Relaxed structures from a DFT study of interstitial C near the interface of SiO2 on the polar faces of 4H-SiC

They can include metastable forms and reference structures, such as a clean host or a free molecule. Learned potentials proposed many of the starting structures, and made any amorphous part.

A periodic cell (C92H8O63Si120, charge +1, net moment 1 μB), relaxed in HSE06:
283
Lattice="11.0972 0 0 -0.4268 11.089 0 -0.8096 0.6209 25.9901" pbc="T T T"
C 4.04 4.64 0.489
C 4.924 1.631 0.655
C 6.145 6.864 0.715
C 3.15 7.617 0.653
C 8.26 9.036 0.713
C 10.84 0.117 0.777
C 7.945 1.042 0.756
C 1.879 2.367 0.798
C 9.998 3.057 0.781
C 7.016 3.884 0.789
C 0.985 5.341 0.791
C 9.166 6.063 0.815
C 0.171 8.292 0.82
C 5.291 9.816 0.787
C 2.308 10.553 0.768
Si 3.625 2.895 1.245
Si 2.8 5.864 1.239
Si 5.726 5.131 1.303
Si 7.017 10.325 1.294
Si 1.45 0.644 1.412
Si 6.579 2.171 1.374
Si 0.582 3.529 1.43
Si 8.713 4.314 1.41
Si 7.833 7.337 1.368
Si 4.868 8.09 1.351
Si 1.884 8.822 1.37
Si 9.966 9.507 1.395
Si 4.023 11.042 1.375
Si 9.617 1.356 1.514
Si -0.254 6.609 1.468
C 6.584 2.153 3.25
C 3.615 2.901 3.168
C 5.718 5.113 3.2
C 2.755 5.846 3.154
C 7.868 7.322 3.241
C 4.87 8.076 3.227
C 1.896 8.807 3.246
C 7.024 10.315 3.202
C 4.026 11.037 3.248
C 1.46 0.664 3.279
C 9.594 1.393 3.34
C 0.609 3.619 3.275
C 8.726 4.358 3.27
C -0.234 6.576 3.302
C 9.99 9.525 3.269
Si 2.343 4.125 3.841
Si 4.453 6.348 3.848
Si 6.161 0.43 3.877
Si 3.179 1.179 3.87
Si 0.201 1.89 3.938
Si 8.287 2.633 3.905
Si 5.302 3.389 3.858
Si 10.429 4.85 3.911
Si 7.427 5.597 3.866
Si 1.491 7.078 3.872
Si 9.569 7.812 3.907
Si 6.583 8.576 3.851
Si 3.6 9.31 3.881
Si 0.609 10.025 3.902
Si 8.716 10.753 3.913
C 5.307 3.383 5.749
C 2.338 4.126 5.738
C 7.436 5.598 5.748
C 4.451 6.346 5.738
C 6.585 8.568 5.741
C 6.164 0.418 5.76
C 3.179 1.175 5.764
C 0.196 1.901 5.8
C 8.291 2.634 5.775
C 10.437 4.851 5.776
C 1.488 7.074 5.754
C 9.578 7.81 5.778
C 3.602 9.306 5.766
C 0.615 10.03 5.784
C 8.719 10.757 5.785
Si 1.478 0.67 6.414
Si 9.572 1.397 6.396
Si 6.579 2.139 6.388
Si 3.609 2.893 6.398
Si 0.635 3.631 6.392
Si 8.721 4.363 6.383
Si 5.725 5.112 6.372
Si 2.759 5.846 6.394
Si -0.222 6.581 6.383
Si 7.858 7.33 6.373
Si 4.881 8.071 6.383
Si 1.903 8.801 6.402
Si 10.005 9.534 6.412
Si 7.01 10.28 6.407
Si 4.032 11.028 6.401
C 5.724 5.115 8.246
C -0.215 6.585 8.249
C 7.858 7.336 8.24
C 1.476 0.673 8.294
C 9.574 1.394 8.259
C 6.578 2.129 8.261
C 3.611 2.888 8.287
C 0.643 3.631 8.26
C 8.728 4.36 8.251
C 2.757 5.845 8.281
C 4.884 8.068 8.268
C 1.904 8.8 8.282
C 10.008 9.538 8.287
C 7.011 10.283 8.29
C 4.032 11.024 8.289
Si 6.989 3.86 8.841
Si 9.16 6.118 8.831
Si 7.872 0.921 8.923
Si 4.881 1.654 8.946
Si 1.908 2.404 8.931
Si 10.038 3.108 8.854
Si 4.032 4.611 8.923
Si 1.05 5.349 8.917
Si 6.162 6.835 8.895
Si 3.187 7.57 8.922
Si 0.195 8.304 8.909
Si 8.294 9.049 8.91
Si 5.306 9.788 8.928
Si 2.329 10.526 8.922
Si -0.667 11.269 8.915
C 10.052 3.095 10.708
C 6.983 3.85 10.685
C 9.162 6.123 10.672
C 7.878 0.925 10.826
C 1.907 2.412 10.828
C 4.038 4.611 10.82
C 1.051 5.345 10.818
C 6.165 6.833 10.785
C 3.193 7.572 10.819
C 0.193 8.297 10.791
C 8.295 9.047 10.797
C 5.309 9.787 10.825
C 2.327 10.527 10.803
C -0.669 11.277 10.8
C 4.88 1.652 10.866
Si 8.732 4.356 11.094
Si 1.471 0.678 11.41
Si 5.772 5.095 11.39
Si -0.258 6.563 11.399
Si 7.882 7.301 11.391
Si 1.897 8.802 11.421
Si 10.013 9.545 11.398
Si 7.021 10.282 11.441
Si 9.586 1.428 11.458
Si 6.605 2.167 11.454
Si 3.602 2.903 11.499
Si 0.602 3.623 11.457
Si 2.765 5.847 11.45
Si 4.901 8.064 11.466
Si 4.021 11.001 11.482
C 8.74 4.338 12.814
C 1.477 0.679 13.263
C 5.82 5.082 13.265
C 2.788 5.863 13.345
C -0.284 6.532 13.295
C 7.902 7.269 13.282
C 1.88 8.797 13.292
C 10.018 9.559 13.263
C 7.023 10.28 13.324
C 9.584 1.454 13.428
C 6.622 2.179 13.381
C 0.564 3.626 13.402
C 4.921 8.058 13.402
C 4.02 10.982 13.399
C 3.585 2.922 13.452
Si 10.195 4.793 13.842
Si 7.64 5.437 13.79
Si 9.598 7.814 13.845
Si 8.357 2.882 13.874
Si 4.558 6.301 13.914
Si 1.423 7.071 13.889
Si 0.619 10.046 13.883
Si 8.731 10.776 13.928
Si 6.172 0.428 13.96
Si 3.162 1.149 13.96
Si 0.226 1.874 13.992
Si 5.349 3.417 13.957
Si 2.252 4.198 14.019
Si 6.667 8.527 13.96
Si 3.558 9.218 14.032
C 8.722 4.408 15.13
H 1.265 7.141 15.336
O 4.797 6.169 15.541
O 9.543 7.944 15.474
O 0.673 10.214 15.525
O 6.07 0.426 15.574
O 2.953 1.03 15.589
O 5.509 3.633 15.587
O 2.009 4.492 15.627
O 6.997 8.562 15.588
O 8.738 10.513 15.557
O 0.429 1.657 15.651
O 3.335 8.949 15.65
Si 8.492 9.004 16.123
Si 1.53 0.543 16.214
H 8.706 4.448 16.214
Si 5.188 4.922 16.51
Si 6.232 0.733 17.134
H 10.407 1.746 17.087
Si 2.404 5.15 17.055
O 2.442 6.762 17.072
Si 3.083 8.253 17.107
O 7.459 1.762 17.309
O 3.879 4.592 17.396
O 6.275 5.284 17.642
O 4.902 1.445 17.731
O 8.755 8.949 17.692
O 4.535 8.19 17.801
O 1.218 11.489 17.816
O 10.021 1.528 17.944
O 6.083 10.397 17.861
O 2.086 9.098 18.064
O 1.48 4.575 18.245
Si 8.612 2.148 18.366
O 8.719 3.77 18.478
Si 5.584 9.068 18.641
O 8.949 6.475 18.687
Si 8.395 7.98 18.926
Si 1.485 10.322 18.932
Si 4.563 2.216 19.114
O 6.787 8.071 19.053
O 3 2.595 19.211
Si 5.881 5.04 19.234
O 5.483 3.488 19.393
Si 8.697 5.063 19.45
Si 1.891 3.701 19.551
H 4.843 5.941 19.721
O 0.086 10.014 19.675
O 8.178 1.469 19.774
O 4.877 9.567 19.993
O 0.547 2.982 20.095
O 7.231 5.216 20.116
O 2.519 10.665 20.154
O 4.962 1.178 20.279
O 9.072 8.566 20.261
O 9.795 4.833 20.608
O 2.459 4.695 20.733
Si 4.066 10.778 20.657
Si 10.094 9.681 20.811
Si -0.474 3.576 21.204
Si 8.691 1.167 21.264
O 9.236 10.958 21.308
O 9.599 2.444 21.71
O 1.046 6.708 21.723
Si 1.717 5.26 22.052
O -0.25 9.012 22.098
O 7.373 0.96 22.214
O 4.523 10.704 22.216
O 0.497 4.207 22.354
Si 0.197 7.62 22.736
Si 5.633 11.551 23.048
O 9.949 6.766 23.187
O 2.692 5.554 23.32
O 5.242 1.596 23.836
O 8.708 4.432 24.09
O 1.104 7.809 24.086
O 4.068 3.69 24.243
O 9.725 2.036 24.332
O 5.122 5.981 24.337
O 3.9 8.138 24.3
O 6.666 8.253 24.311
O 2.302 10.05 24.334
O 6.154 10.663 24.289
O -0.016 11.27 24.349
O 2.649 1.532 24.376
Si 9.399 5.867 24.374
O 8.702 10.378 24.365
Si 3.694 5.191 24.547
O 0.701 4.849 24.738
Si 4.081 2.192 24.757
Si 5.309 7.512 24.84
Si 2.402 8.512 24.787
Si 7.295 9.692 24.848
Si 1.485 11.297 24.914
Si 9.618 11.634 24.903
Si 8.743 3.093 25.062
O 7.412 2.129 25.367
C 0.016 5.55 25.419
O 8.533 6.768 25.381
H 0.992 2.935 25.698
H 6.232 4.488 25.685
H -0.658 8.869 25.716
H 4.458 10.446 25.684

A periodic cell (C92H8O63Si120), relaxed in HSE06:
283
Lattice="11.0972 0 0 -0.4268 11.089 0 -0.8096 0.6209 25.9901" pbc="T T T"
C 4.063 4.643 0.51
C 4.929 1.629 0.657
C 6.15 6.864 0.719
C 3.149 7.609 0.657
C 8.262 9.033 0.715
C 10.844 0.114 0.78
C 7.952 1.041 0.757
C 1.884 2.365 0.803
C 10.008 3.055 0.789
C 7.027 3.885 0.796
C 0.998 5.331 0.789
C 9.166 6.067 0.813
C 0.172 8.287 0.823
C 5.294 9.812 0.792
C 2.309 10.549 0.774
Si 3.627 2.902 1.24
Si 2.772 5.84 1.23
Si 5.733 5.128 1.303
Si 4.866 8.081 1.346
Si 7.022 10.324 1.29
Si 1.454 0.65 1.406
Si 6.587 2.173 1.37
Si 0.604 3.567 1.414
Si 8.728 4.319 1.404
Si -0.239 6.581 1.449
Si 7.843 7.325 1.367
Si 1.885 8.812 1.366
Si 9.971 9.501 1.39
Si 4.026 11.04 1.372
Si 9.627 1.364 1.509
C 3.62 2.9 3.172
C 5.726 5.113 3.207
C 2.763 5.845 3.162
C 7.87 7.322 3.247
C 4.873 8.073 3.229
C 1.899 8.804 3.249
C 7.028 10.313 3.204
C 1.464 0.662 3.28
C 9.599 1.391 3.342
C 6.588 2.152 3.252
C 0.615 3.614 3.279
C 8.733 4.358 3.273
C -0.231 6.575 3.301
C 9.993 9.523 3.27
C 4.03 11.035 3.25
Si 2.345 4.126 3.837
Si 4.454 6.343 3.845
Si 6.586 8.574 3.846
Si 6.165 0.429 3.872
Si 3.182 1.18 3.865
Si 0.207 1.894 3.932
Si 8.293 2.634 3.9
Si 5.307 3.39 3.854
Si 10.438 4.848 3.905
Si 7.434 5.596 3.863
Si 1.494 7.071 3.865
Si 9.575 7.807 3.9
Si 3.602 9.307 3.876
Si 0.612 10.024 3.895
Si 8.721 10.752 3.907
C 2.342 4.124 5.743
C 4.456 6.345 5.742
C 6.587 8.567 5.743
C 6.167 0.417 5.761
C 3.183 1.173 5.766
C 0.199 1.898 5.802
C 8.295 2.633 5.777
C 5.311 3.382 5.752
C 10.441 4.85 5.779
C 7.441 5.596 5.752
C 1.491 7.073 5.756
C 9.582 7.809 5.779
C 3.605 9.304 5.767
C 0.618 10.028 5.785
C 8.721 10.756 5.785
Si 1.48 0.668 6.409
Si 9.576 1.396 6.391
Si 6.583 2.138 6.383
Si 3.612 2.892 6.394
Si 0.639 3.629 6.387
Si 8.726 4.362 6.379
Si 5.729 5.112 6.369
Si 2.763 5.844 6.389
Si -0.218 6.58 6.378
Si 7.862 7.329 6.368
Si 4.884 8.069 6.379
Si 1.905 8.798 6.396
Si 10.007 9.533 6.406
Si 7.013 10.279 6.402
Si 4.035 11.027 6.396
C 5.727 5.114 8.248
C 7.861 7.335 8.241
C 1.479 0.672 8.295
C 9.576 1.392 8.26
C 6.581 2.127 8.263
C 3.614 2.886 8.289
C 0.645 3.63 8.261
C 8.731 4.359 8.253
C 2.759 5.843 8.283
C -0.212 6.584 8.25
C 4.887 8.067 8.27
C 1.907 8.799 8.283
C 10.01 9.537 8.287
C 7.014 10.282 8.29
C 4.034 11.023 8.29
Si 6.992 3.859 8.839
Si 9.162 6.117 8.827
Si 7.874 0.92 8.919
Si 4.883 1.653 8.943
Si 1.91 2.403 8.927
Si 10.04 3.107 8.851
Si 4.034 4.61 8.92
Si 1.053 5.348 8.913
Si 6.164 6.833 8.892
Si 3.189 7.568 8.918
Si 0.198 8.303 8.905
Si 8.296 9.048 8.907
Si 5.309 9.787 8.925
Si 2.332 10.525 8.918
Si -0.664 11.268 8.911
C 10.053 3.094 10.708
C 6.984 3.848 10.686
C 9.163 6.122 10.673
C 7.879 0.924 10.826
C 1.909 2.411 10.829
C 4.04 4.61 10.822
C 1.053 5.344 10.818
C 6.167 6.832 10.785
C 3.195 7.571 10.819
C 0.195 8.296 10.792
C 8.296 9.046 10.798
C 5.31 9.786 10.826
C 2.328 10.526 10.804
C -0.667 11.276 10.8
C 4.882 1.651 10.867
Si 8.733 4.355 11.091
Si 1.473 0.677 11.408
Si 5.773 5.094 11.387
Si 2.767 5.846 11.448
Si -0.257 6.562 11.396
Si 7.883 7.3 11.388
Si 1.899 8.801 11.419
Si 10.015 9.544 11.396
Si 7.022 10.281 11.44
Si 9.588 1.427 11.456
Si 6.607 2.165 11.452
Si 3.603 2.902 11.498
Si 0.604 3.622 11.454
Si 4.902 8.063 11.464
Si 4.023 11 11.48
C 8.741 4.337 12.813
C 1.478 0.678 13.263
C 5.82 5.082 13.264
C 2.788 5.862 13.345
C -0.283 6.531 13.294
C 7.903 7.268 13.281
C 1.881 8.797 13.292
C 10.018 9.557 13.263
C 7.023 10.279 13.325
C 9.585 1.453 13.43
C 6.623 2.178 13.382
C 0.565 3.625 13.402
C 4.921 8.057 13.402
C 4.021 10.981 13.4
C 3.586 2.921 13.454
Si 10.196 4.791 13.841
Si 7.641 5.436 13.789
Si 9.598 7.813 13.844
Si 8.358 2.881 13.873
Si 4.558 6.3 13.914
Si 1.424 7.07 13.888
Si 0.62 10.046 13.882
Si 8.731 10.774 13.928
Si 6.172 0.428 13.961
Si 3.162 1.147 13.959
Si 0.227 1.873 13.991
Si 5.35 3.416 13.957
Si 2.252 4.197 14.019
Si 6.667 8.526 13.958
Si 3.558 9.217 14.033
C 8.723 4.407 15.129
H 1.265 7.14 15.335
O 4.797 6.169 15.541
O 9.541 7.942 15.473
O 0.672 10.213 15.525
O 6.066 0.427 15.576
O 2.953 1.028 15.589
O 5.509 3.634 15.587
O 2.005 4.492 15.626
O 6.995 8.559 15.587
O 8.737 10.509 15.557
O 0.43 1.657 15.65
O 3.333 8.948 15.651
Si 8.489 9 16.123
Si 1.53 0.542 16.216
H 8.706 4.448 16.213
Si 5.185 4.923 16.511
Si 6.224 0.737 17.137
H 10.4 1.754 17.08
Si 2.399 5.148 17.057
O 2.442 6.761 17.07
Si 3.078 8.254 17.11
O 7.45 1.765 17.309
O 3.875 4.589 17.392
O 6.269 5.286 17.643
O 4.891 1.448 17.73
O 8.75 8.943 17.69
O 4.53 8.193 17.804
O 1.218 11.488 17.817
O 10.011 1.529 17.934
O 6.074 10.399 17.862
O 2.079 9.098 18.063
O 1.473 4.575 18.244
Si 8.606 2.148 18.369
O 8.709 3.771 18.478
Si 5.578 9.071 18.648
O 8.941 6.472 18.688
Si 8.39 7.978 18.93
Si 1.478 10.32 18.938
Si 4.551 2.218 19.116
O 6.78 8.072 19.051
O 2.99 2.605 19.213
Si 5.878 5.038 19.238
O 5.479 3.485 19.387
Si 8.695 5.061 19.457
Si 1.877 3.709 19.564
H 4.836 5.937 19.72
O 0.076 10.013 19.669
O 8.173 1.462 19.77
O 4.871 9.571 19.997
O 0.532 2.978 20.086
O 7.226 5.215 20.117
O 2.514 10.662 20.156
O 4.95 1.178 20.276
O 9.065 8.569 20.258
O 9.795 4.828 20.606
O 2.433 4.704 20.738
Si 4.06 10.78 20.669
Si 10.092 9.676 20.819
Si -0.476 3.572 21.215
Si 8.684 1.164 21.266
O 9.232 10.957 21.3
O 9.587 2.441 21.703
O 1.007 6.692 21.737
Si 1.7 5.259 22.081
O -0.249 9.01 22.091
O 7.362 0.957 22.204
O 4.522 10.71 22.223
O 0.497 4.18 22.36
Si 0.157 7.607 22.755
Si 5.63 11.562 23.062
O 9.899 6.793 23.189
O 2.736 5.584 23.282
O 5.238 1.619 23.825
O 8.694 4.44 24.096
O 1.091 7.831 24.079
O 4.025 3.693 24.244
O 9.72 2.035 24.332
O 3.891 8.128 24.306
O 6.632 8.279 24.292
O 2.309 10.049 24.342
O 6.158 10.689 24.304
O 2.651 1.52 24.376
Si 9.445 5.868 24.429
O 5.114 5.972 24.352
O 8.697 10.382 24.364
O -0.017 11.267 24.354
Si 3.667 5.199 24.562
Si 4.072 2.199 24.759
O 0.836 4.937 24.776
Si 5.304 7.505 24.844
Si 2.393 8.505 24.791
Si 7.291 9.692 24.85
Si 1.484 11.291 24.92
Si 9.615 11.638 24.907
Si 8.749 3.114 25.06
O 7.417 2.135 25.372
C -0.024 5.567 25.367
O 8.468 6.769 25.363
H 0.995 2.975 25.701
H 6.242 4.497 25.693
H -0.656 8.865 25.719
H 4.457 10.441 25.689

A periodic cell (C92H8O63Si120, charge -1, net moment 1 μB), relaxed in HSE06:
283
Lattice="11.0972 0 0 -0.4268 11.089 0 -0.8096 0.6209 25.9901" pbc="T T T"
C 4.074 4.655 0.537
C 4.931 1.633 0.666
C 6.163 6.866 0.733
C 3.165 7.617 0.654
C 8.269 9.033 0.719
C 10.849 0.114 0.788
C 7.959 1.037 0.757
C 1.89 2.379 0.78
C 10.005 3.05 0.805
C 7.037 3.886 0.805
C 1.021 5.322 0.8
C 9.19 6.059 0.818
C 0.18 8.288 0.82
C 5.303 9.815 0.804
C 2.314 10.553 0.784
Si 3.627 2.917 1.236
Si 2.763 5.846 1.23
Si 5.739 5.127 1.306
Si 4.874 8.081 1.346
Si 7.031 10.324 1.292
Si 1.46 0.666 1.395
Si 6.594 2.174 1.365
Si 0.612 3.601 1.368
Si 8.74 4.316 1.41
Si -0.203 6.568 1.44
Si 7.862 7.317 1.363
Si 1.893 8.809 1.361
Si 9.981 9.498 1.388
Si 4.031 11.044 1.375
Si 9.631 1.368 1.514
C 3.622 2.899 3.176
C 5.735 5.112 3.216
C 2.77 5.846 3.174
C 7.879 7.319 3.249
C 4.879 8.071 3.235
C 7.034 10.31 3.21
C 1.469 0.665 3.277
C 6.593 2.149 3.254
C 0.618 3.6 3.276
C 8.738 4.353 3.284
C -0.224 6.57 3.304
C 1.904 8.801 3.25
C 9.999 9.518 3.273
C 4.034 11.034 3.257
C 9.602 1.385 3.35
Si 5.31 3.389 3.85
Si 2.34 4.124 3.827
Si 4.456 6.338 3.844
Si 6.593 8.569 3.842
Si 6.17 0.427 3.869
Si 3.185 1.181 3.86
Si 0.212 1.896 3.928
Si 8.3 2.631 3.897
Si 10.45 4.839 3.896
Si 7.442 5.592 3.862
Si 1.498 7.065 3.859
Si 9.585 7.798 3.895
Si 3.606 9.304 3.873
Si 0.619 10.024 3.886
Si 8.727 10.748 3.906
C 2.344 4.121 5.745
C 4.46 6.342 5.747
C 6.591 8.563 5.745
C 6.17 0.414 5.764
C 3.185 1.17 5.767
C 0.201 1.891 5.806
C 8.297 2.628 5.781
C 5.314 3.379 5.754
C 10.445 4.846 5.78
C 7.445 5.594 5.757
C 1.494 7.071 5.759
C 9.586 7.805 5.781
C 3.608 9.301 5.77
C 0.622 10.026 5.784
C 8.724 10.75 5.789
Si 1.482 0.665 6.405
Si 9.58 1.391 6.388
Si 6.586 2.135 6.379
Si 3.613 2.89 6.388
Si 0.641 3.624 6.382
Si 8.73 4.358 6.374
Si 5.733 5.109 6.365
Si 2.764 5.84 6.384
Si -0.215 6.575 6.372
Si 7.866 7.325 6.364
Si 4.887 8.065 6.375
Si 1.907 8.794 6.391
Si 10.011 9.528 6.401
Si 7.015 10.275 6.398
Si 4.036 11.024 6.392
C 5.728 5.11 8.25
C 7.862 7.332 8.242
C 1.481 0.668 8.297
C 9.577 1.388 8.262
C 6.582 2.124 8.264
C 3.615 2.883 8.29
C 0.646 3.626 8.263
C 8.732 4.355 8.255
C 2.761 5.84 8.284
C -0.211 6.58 8.251
C 4.888 8.064 8.272
C 1.908 8.796 8.284
C 10.012 9.534 8.288
C 7.015 10.279 8.292
C 4.035 11.02 8.291
Si 10.041 3.103 8.848
Si 6.993 3.855 8.836
Si 9.163 6.113 8.824
Si 7.875 0.917 8.916
Si 4.884 1.65 8.939
Si 1.911 2.399 8.923
Si 4.035 4.606 8.916
Si 1.053 5.344 8.909
Si 6.165 6.83 8.889
Si 3.189 7.565 8.914
Si 0.199 8.299 8.901
Si 8.297 9.045 8.903
Si 5.309 9.783 8.922
Si 2.333 10.521 8.916
Si -0.663 11.265 8.908
C 10.052 3.09 10.708
C 6.983 3.845 10.687
C 9.162 6.119 10.672
C 7.878 0.921 10.827
C 1.909 2.407 10.829
C 4.039 4.607 10.822
C 1.052 5.34 10.817
C 6.165 6.829 10.786
C 3.193 7.568 10.819
C 0.194 8.293 10.791
C 8.295 9.044 10.798
C 5.309 9.783 10.827
C 2.328 10.523 10.804
C -0.668 11.273 10.8
C 4.881 1.648 10.868
Si 8.732 4.351 11.088
Si 1.472 0.674 11.405
Si 0.603 3.618 11.45
Si 5.771 5.091 11.385
Si 2.765 5.843 11.444
Si -0.258 6.558 11.393
Si 7.882 7.297 11.384
Si 1.897 8.798 11.416
Si 10.013 9.54 11.393
Si 7.02 10.278 11.438
Si 9.587 1.423 11.452
Si 6.605 2.162 11.45
Si 3.602 2.898 11.495
Si 4.9 8.059 11.461
Si 4.021 10.996 11.479
C 8.738 4.334 12.812
C 1.475 0.675 13.261
C 5.818 5.079 13.264
C 2.786 5.859 13.343
C -0.286 6.528 13.292
C 7.9 7.265 13.279
C 1.878 8.794 13.29
C 10.015 9.554 13.261
C 7.019 10.277 13.325
C 9.582 1.449 13.429
C 6.62 2.175 13.383
C 0.562 3.621 13.398
C 4.917 8.054 13.402
C 4.018 10.978 13.402
C 3.583 2.918 13.454
Si 10.194 4.788 13.838
Si 7.639 5.432 13.787
Si 9.595 7.81 13.841
Si 8.356 2.878 13.871
Si 4.554 6.297 13.913
Si 1.421 7.067 13.885
Si 0.616 10.043 13.879
Si 8.728 10.77 13.927
Si 6.168 0.426 13.963
Si 3.158 1.144 13.959
Si 0.224 1.87 13.988
Si 5.347 3.414 13.958
Si 2.248 4.195 14.014
Si 6.663 8.523 13.954
Si 3.554 9.213 14.034
C 8.721 4.403 15.128
H 1.261 7.139 15.331
O 4.79 6.166 15.54
O 9.537 7.937 15.47
O 0.665 10.211 15.523
O 6.064 0.431 15.578
O 2.945 1.024 15.588
O 0.425 1.655 15.647
O 5.502 3.634 15.587
O 1.994 4.494 15.618
O 6.988 8.554 15.583
O 8.732 10.503 15.555
O 3.323 8.942 15.652
Si 8.482 8.993 16.121
Si 1.522 0.539 16.217
H 8.704 4.443 16.213
Si 5.172 4.92 16.514
Si 6.205 0.743 17.143
H 10.381 1.763 17.083
Si 2.38 5.142 17.056
O 2.429 6.757 17.07
Si 3.06 8.252 17.113
O 7.43 1.771 17.324
O 3.858 4.585 17.386
O 6.253 5.286 17.647
O 4.867 1.454 17.722
O 8.735 8.931 17.687
O 4.508 8.198 17.812
O 1.206 11.484 17.816
O 9.988 1.52 17.929
O 6.05 10.402 17.864
O 2.055 9.095 18.059
O 1.442 4.56 18.224
Si 8.591 2.15 18.383
O 8.703 3.771 18.487
O 8.922 6.468 18.701
Si 5.558 9.075 18.655
Si 8.37 7.976 18.934
Si 1.457 10.316 18.943
O 6.759 8.071 19.043
Si 4.518 2.223 19.111
O 2.959 2.61 19.204
Si 5.862 5.036 19.244
O 5.454 3.485 19.379
Si 8.687 5.056 19.478
Si 1.839 3.712 19.565
H 4.822 5.939 19.723
O 0.051 10.016 19.664
O 8.16 1.463 19.781
O 4.858 9.576 20.006
O 0.497 2.973 20.082
O 7.21 5.205 20.123
O 2.498 10.655 20.156
O 4.924 1.18 20.264
O 9.034 8.583 20.254
O 9.786 4.826 20.624
O 2.377 4.714 20.719
Si 4.042 10.786 20.679
Si 10.073 9.674 20.826
Si -0.481 3.572 21.241
Si 8.67 1.167 21.283
O 9.216 10.96 21.303
O 9.573 2.442 21.714
O 0.989 6.684 21.749
Si 1.7 5.266 22.114
O -0.27 8.998 22.079
O 7.343 0.965 22.21
O 4.506 10.733 22.228
O 0.506 4.155 22.381
Si 0.146 7.601 22.772
O 2.911 5.612 23.123
Si 5.615 11.576 23.082
O 9.893 6.788 23.193
O 5.227 1.64 23.84
O 1.114 7.932 24.037
O 8.713 4.431 24.09
O 9.747 2.033 24.343
O 3.949 3.704 24.27
O 3.914 8.134 24.308
O 6.646 8.267 24.309
O 6.148 10.679 24.303
O 2.634 1.529 24.381
O 5.1 5.954 24.401
O 2.377 10.084 24.372
O 8.689 10.392 24.363
O -0.011 11.233 24.367
Si 9.542 5.832 24.464
Si 3.602 5.225 24.558
O 1.087 5.272 24.659
Si 4.05 2.215 24.772
Si 2.416 8.525 24.787
Si 5.314 7.488 24.857
Si 7.291 9.689 24.854
Si 1.493 11.291 24.933
Si 9.624 11.634 24.916
Si 8.773 3.124 25.065
C 0.039 5.58 25.342
O 7.441 2.123 25.372
O 8.5 6.717 25.374
H 1.011 3.017 25.675
H 6.25 4.507 25.701
H -0.648 8.862 25.716
H 4.461 10.443 25.702
